Relaxed structures: Pm-3m RuAl(110) on C2/c SrAl4O7(001)

9 cells of RuAl(110) on 2 of SrAl4O7(001), with [2-21] along [010]; the film is strained by +2.9% and +0.9% in the plane and −1.2% along its normal. The learned potential PET-MAD placed the film on the substrate, for up to three pairs of terminations. DFT then relaxed up to 6 Å on each side of the interface, with the rest of the substrate held and the rest of the film rigid, and the same atoms of each slab alone.

The interface (110 Al, 98 O, 54 Ru and 14 Sr atoms), relaxed in r2SCAN+rVV10:
276
Lattice="-5.1318 7.4076 0 -10.6926 -7.4076 0 0 0 43.2" pbc="T T F"
O -10.311 3.321 6.747
O -2.399 3.321 6.747
O -10.161 -6.094 6.906
O -7.38 1.314 6.906
O -14.144 -1.372 7.263
O -6.231 -1.372 7.263
O -9.19 -0.675 7.341
O -1.278 -0.675 7.341
Al -15.4 -0.3 7.549
Al -7.488 -0.3 7.549
Sr -10.671 1.319 7.516
Sr -2.759 1.319 7.516
Al -9.097 -5.103 7.703
Al -6.316 2.304 7.703
Al -13.264 -2.75 7.763
Al -5.352 -2.75 7.763
O -9.17 -3.479 8.111
O -6.39 3.929 8.111
Al -9.922 -1.957 8.164
Al -7.141 5.45 8.164
O -11.653 -2.025 8.397
O -3.741 -2.025 8.397
O -13.058 1.572 8.748
O -5.146 1.572 8.748
O -5.875 -3.346 9.401
O -15.261 -0.106 9.444
O -7.349 -0.106 9.444
O -3.095 4.062 9.401
O -9.68 1.507 9.848
O -1.768 1.507 9.848
O -9.772 -1.424 10
Al -13.706 0.538 10.035
Al -5.794 0.539 10.035
O -6.992 5.983 10
Al -11.573 -1.785 10.164
Al -3.66 -1.785 10.164
Al -8.849 0.094 10.348
Al -0.937 0.094 10.348
Sr -8.083 -3.609 10.353
Sr -5.303 3.799 10.353
Al -10.187 3.017 10.515
Al -2.275 3.017 10.515
O -12.531 -0.51 10.753
O -4.619 -0.509 10.753
O -11.681 -3.277 11.122
O -8.9 4.131 11.122
O -8.967 -5.774 11.368
O -6.186 1.633 11.368
O -11.263 2.734 11.873
O -3.351 2.734 11.873
O -8.483 0.217 12.136
O -0.571 0.217 12.136
O -7.747 -2.526 12.521
O -4.966 4.882 12.521
Al -10.048 -6.008 12.714
Al -7.268 1.4 12.714
Al -11.4 -3.07 12.874
Al -8.62 4.337 12.874
O -10.554 -1.552 12.952
O -2.642 -1.552 12.952
Al -8.835 -1.294 13.03
Sr -12.014 0.555 12.952
Sr -4.102 0.555 12.952
Al -6.055 6.114 13.03
Al -6.561 -3.591 13.19
Al -3.78 3.816 13.19
O -10.629 -4.523 13.384
O -7.848 2.885 13.384
O -12.939 -2.869 13.768
O -5.026 -2.869 13.768
O -14.318 0.618 14.032
O -6.405 0.618 14.032
O -7.16 -4.534 14.531
O -4.38 2.873 14.531
O -8.539 -1.047 14.794
O -5.759 6.361 14.794
O -10.849 0.606 15.179
O -2.937 0.606 15.179
Al -14.917 -0.325 15.373
Al -7.005 -0.325 15.373
Al -12.642 -2.623 15.533
Al -4.73 -2.623 15.533
Sr -9.464 -4.471 15.611
O -10.924 -2.364 15.611
Sr -6.684 2.936 15.611
O -8.143 5.043 15.611
Al -10.078 -0.846 15.688
Al -2.165 -0.846 15.688
Al -11.43 2.091 15.849
Al -3.517 2.091 15.849
O -13.731 -1.391 16.042
O -5.819 -1.391 16.042
O -10.214 3.274 16.427
O -2.302 3.274 16.427
O -10.215 -6.651 16.69
O -7.434 0.757 16.69
O -12.523 1.861 17.19
O -4.611 1.861 17.19
O -9.743 -0.655 17.453
O -1.831 -0.655 17.453
O -9.007 -3.399 17.838
O -6.226 4.009 17.838
Al -8.528 0.527 18.032
Al -0.615 0.527 18.032
Al -12.66 -3.943 18.192
Al -9.88 3.464 18.192
O -11.814 -2.425 18.27
O -3.902 -2.425 18.27
Al -10.095 -2.166 18.347
Sr -13.274 -0.318 18.27
Sr -5.361 -0.318 18.27
Al -7.315 5.241 18.347
Al -7.82 -4.464 18.508
Al -5.04 2.943 18.508
O -11.889 -5.395 18.701
O -9.108 2.012 18.701
O -6.286 -3.742 19.086
O -3.506 3.665 19.086
O -7.645 -0.251 19.332
O -15.598 -0.243 19.373
O -8.409 -5.445 19.84
O -5.61 2.054 19.897
O -9.782 -1.924 20.115
O -7.061 5.529 20.122
O -12.077 -0.316 20.546
O -4.317 -0.265 20.599
Al -8.255 -1.184 20.67
Al -5.521 6.222 20.708
Al -5.989 -3.512 20.833
Al -3.185 3.908 20.807
O -9.412 4.181 20.884
Sr -10.726 -5.349 20.973
O -12.183 -3.207 20.987
Al -3.465 -1.705 21.036
Sr -7.94 2.128 20.978
Al -11.271 -1.737 21.101
Al -12.683 1.177 21.169
Al -4.746 1.298 21.229
O -7.07 -2.262 21.317
O -4.324 5.108 21.289
O -11.459 2.372 21.694
O -3.383 2.377 21.724
O -8.611 -0.075 21.995
O -0.818 -0.142 22.075
O -13.769 0.876 22.509
O -5.816 1.225 22.624
O -10.773 -1.61 22.843
O -3.186 -1.47 22.809
O -10.241 -4.444 23.205
O -7.577 3.247 23.212
Sr -6.366 -1.086 23.318
Al -1.912 -0.376 23.429
Al -9.652 -0.313 23.386
O -5.174 -3.293 23.521
Sr -14.49 -1.408 23.457
Al -11.166 2.616 23.453
Al -3.14 2.675 23.503
O -12.773 -3.37 23.814
Al -8.633 4.48 23.847
Al -8.998 -5.484 23.89
Al -11.015 -3.06 23.937
Al -6.172 2.457 23.889
O -4.677 3.401 23.927
O -10.441 1.125 23.964
O -2.621 1.104 24.138
O -7.581 -4.425 24.224
O -6.179 6.007 24.596
O -8.574 -0.926 24.682
Al -7.581 -4.372 26.095
Ru -12.586 -3.39 26.055
Ru -9.523 -2.514 26.076
Al -2.722 1.41 26.075
Ru -7.711 2.446 26.079
Ru -4.714 3.142 26.105
Al -6.645 4.883 26.078
Ru -3.73 -1.123 26.186
Ru -0.522 -0.07 26.189
Al -8.615 0.041 26.232
Ru -13.866 0.649 26.223
Ru -10.65 1.48 26.17
Al -10.52 -4.899 26.256
Ru -6.755 -1.855 26.282
Al -11.7 -0.935 26.267
Al -5.725 0.684 26.259
Al -9.825 3.954 26.301
Al -14.495 -1.853 26.516
Ru -11.98 -5.513 28.196
Ru -9.013 -4.649 28.23
Al -11.027 -3.018 28.189
Al -2.206 -0.542 28.219
Al -12.164 1.084 28.233
Ru -4.203 1.103 28.201
Al -9.183 1.955 28.235
Al -6.257 2.726 28.186
Al -3.289 3.528 28.235
Ru -8.236 4.41 28.242
Ru -6.135 -3.868 28.251
Al -8.147 -2.197 28.298
Al -5.166 -1.379 28.252
Ru -10.13 -0.532 28.251
Ru -7.185 0.279 28.254
Ru -5.371 5.184 28.304
Ru -13.021 -1.395 28.363
Al -15.088 0.259 28.398
Al -10.509 -5.083 30.301
Al -7.565 -4.252 30.335
Ru -12.512 -3.45 30.319
Ru -9.597 -2.621 30.326
Ru -6.632 -1.777 30.328
Ru -3.687 -0.963 30.313
Al -8.66 -0.141 30.326
Ru -0.765 -0.148 30.348
Ru -13.6 0.694 30.347
Al -5.688 0.692 30.304
Ru -10.663 1.514 30.32
Al -2.762 1.508 30.311
Ru -7.719 2.329 30.307
Ru -4.784 3.148 30.315
Al -9.741 3.979 30.299
Al -14.557 -1.802 30.357
Al -11.565 -0.949 30.36
Al -6.818 4.782 30.352
Ru -11.979 -5.493 32.412
Ru -9.032 -4.67 32.412
Ru -6.086 -3.847 32.412
Al -11.052 -3.024 32.394
Al -8.105 -2.201 32.394
Ru -13.071 -1.378 32.412
Al -5.159 -1.378 32.394
Ru -10.125 -0.555 32.412
Al -2.213 -0.555 32.394
Al -15.091 0.268 32.394
Ru -7.179 0.268 32.412
Al -12.144 1.091 32.394
Ru -4.232 1.091 32.412
Al -9.198 1.914 32.394
Al -6.252 2.737 32.394
Al -3.305 3.56 32.394
Ru -8.271 4.383 32.412
Ru -5.325 5.206 32.412
Ru -12.523 -3.437 34.449
Ru -9.577 -2.614 34.449
Ru -6.631 -1.791 34.449
Ru -3.684 -0.968 34.449
Ru -0.738 -0.145 34.449
Ru -13.616 0.678 34.449
Ru -10.67 1.501 34.449
Ru -7.723 2.325 34.449
Ru -4.777 3.148 34.449
Al -10.504 -5.084 34.487
Al -7.558 -4.261 34.487
Al -14.543 -1.791 34.487
Al -11.597 -0.968 34.487
Al -8.651 -0.145 34.487
Al -5.704 0.678 34.487
Al -2.758 1.501 34.487
Al -9.743 3.97 34.487
Al -6.797 4.793 34.487
Ru -11.976 -5.492 36.517
Ru -9.03 -4.669 36.517
Ru -6.084 -3.846 36.517
Al -11.049 -3.023 36.486
Al -8.102 -2.2 36.486
Ru -13.069 -1.377 36.517
Al -5.156 -1.377 36.486
Ru -10.123 -0.554 36.517
Al -2.21 -0.554 36.486
Al -15.088 0.27 36.486
Ru -7.176 0.269 36.517
Al -12.141 1.092 36.486
Ru -4.23 1.092 36.517
Al -9.195 1.916 36.486
Al -6.249 2.739 36.486
Al -3.302 3.562 36.486
Ru -8.269 4.385 36.517
Ru -5.323 5.208 36.517

The strained slab of Pm-3m RuAl(110) alone (54 Al and 54 Ru atoms), relaxed in r2SCAN+rVV10:
108
Lattice="-5.1318 7.4076 0 -10.6926 -7.4076 0 0 0 24" pbc="T T F"
Ru -12.501 -3.445 6.817
Ru -9.555 -2.622 6.817
Ru -6.609 -1.8 6.817
Ru -3.662 -0.976 6.817
Ru -0.716 -0.153 6.817
Ru -13.594 0.67 6.817
Ru -10.648 1.493 6.817
Ru -7.701 2.316 6.817
Ru -4.755 3.139 6.817
Al -10.482 -5.091 6.86
Al -7.536 -4.268 6.859
Al -14.521 -1.799 6.859
Al -11.574 -0.975 6.859
Al -8.628 -0.152 6.859
Al -5.682 0.67 6.859
Al -2.735 1.494 6.859
Al -9.721 3.963 6.859
Al -6.774 4.786 6.859
Ru -11.955 -5.505 8.905
Ru -9.008 -4.681 8.905
Ru -6.062 -3.859 8.904
Al -11.028 -3.036 8.87
Al -8.081 -2.212 8.87
Ru -13.048 -1.389 8.904
Al -5.136 -1.39 8.87
Ru -10.101 -0.566 8.905
Al -2.189 -0.566 8.87
Al -15.067 0.257 8.87
Ru -7.155 0.257 8.904
Al -12.121 1.08 8.87
Ru -4.208 1.08 8.904
Al -9.174 1.903 8.87
Al -6.228 2.726 8.87
Al -3.282 3.549 8.87
Ru -8.248 4.372 8.904
Ru -5.301 5.195 8.904
Ru -12.502 -3.446 10.949
Ru -9.555 -2.623 10.949
Ru -6.609 -1.8 10.949
Ru -3.663 -0.977 10.949
Ru -0.716 -0.154 10.949
Ru -13.594 0.669 10.949
Ru -10.648 1.492 10.949
Ru -7.702 2.316 10.949
Ru -4.755 3.139 10.949
Al -10.482 -5.092 10.963
Al -7.536 -4.269 10.963
Al -14.521 -1.8 10.963
Al -11.575 -0.977 10.963
Al -8.629 -0.154 10.963
Al -5.682 0.67 10.963
Al -2.736 1.492 10.963
Al -9.721 3.962 10.963
Al -6.775 4.785 10.963
Ru -11.956 -5.503 13.043
Ru -9.01 -4.681 13.043
Ru -6.063 -3.857 13.043
Al -11.029 -3.034 13.026
Al -8.082 -2.211 13.026
Ru -13.049 -1.388 13.043
Al -5.136 -1.388 13.026
Ru -10.102 -0.565 13.043
Al -2.19 -0.565 13.026
Al -15.068 0.258 13.026
Ru -7.156 0.258 13.043
Al -12.121 1.081 13.026
Ru -4.21 1.081 13.043
Al -9.175 1.904 13.026
Al -6.229 2.727 13.026
Al -3.283 3.55 13.026
Ru -8.249 4.373 13.043
Ru -5.302 5.196 13.043
Al -10.482 -5.094 15.119
Al -7.535 -4.271 15.119
Ru -12.501 -3.447 15.08
Ru -9.554 -2.624 15.08
Al -14.521 -1.802 15.119
Ru -6.608 -1.801 15.08
Al -11.574 -0.978 15.119
Ru -3.662 -0.978 15.08
Al -8.628 -0.155 15.119
Ru -0.715 -0.155 15.08
Ru -13.593 0.668 15.08
Al -5.681 0.668 15.119
Ru -10.647 1.491 15.08
Al -2.735 1.491 15.119
Ru -7.7 2.314 15.08
Ru -4.754 3.137 15.08
Al -9.721 3.96 15.119
Al -6.774 4.783 15.119
Ru -11.953 -5.502 17.149
Ru -9.007 -4.679 17.149
Ru -6.061 -3.856 17.149
Al -11.026 -3.033 17.118
Al -8.079 -2.21 17.118
Ru -13.046 -1.387 17.149
Al -5.133 -1.387 17.118
Ru -10.1 -0.564 17.149
Al -2.187 -0.564 17.118
Al -15.065 0.259 17.118
Ru -7.154 0.259 17.149
Al -12.119 1.082 17.118
Ru -4.207 1.082 17.149
Al -9.172 1.905 17.118
Al -6.226 2.729 17.118
Al -3.28 3.552 17.118
Ru -8.246 4.374 17.149
Ru -5.3 5.198 17.149
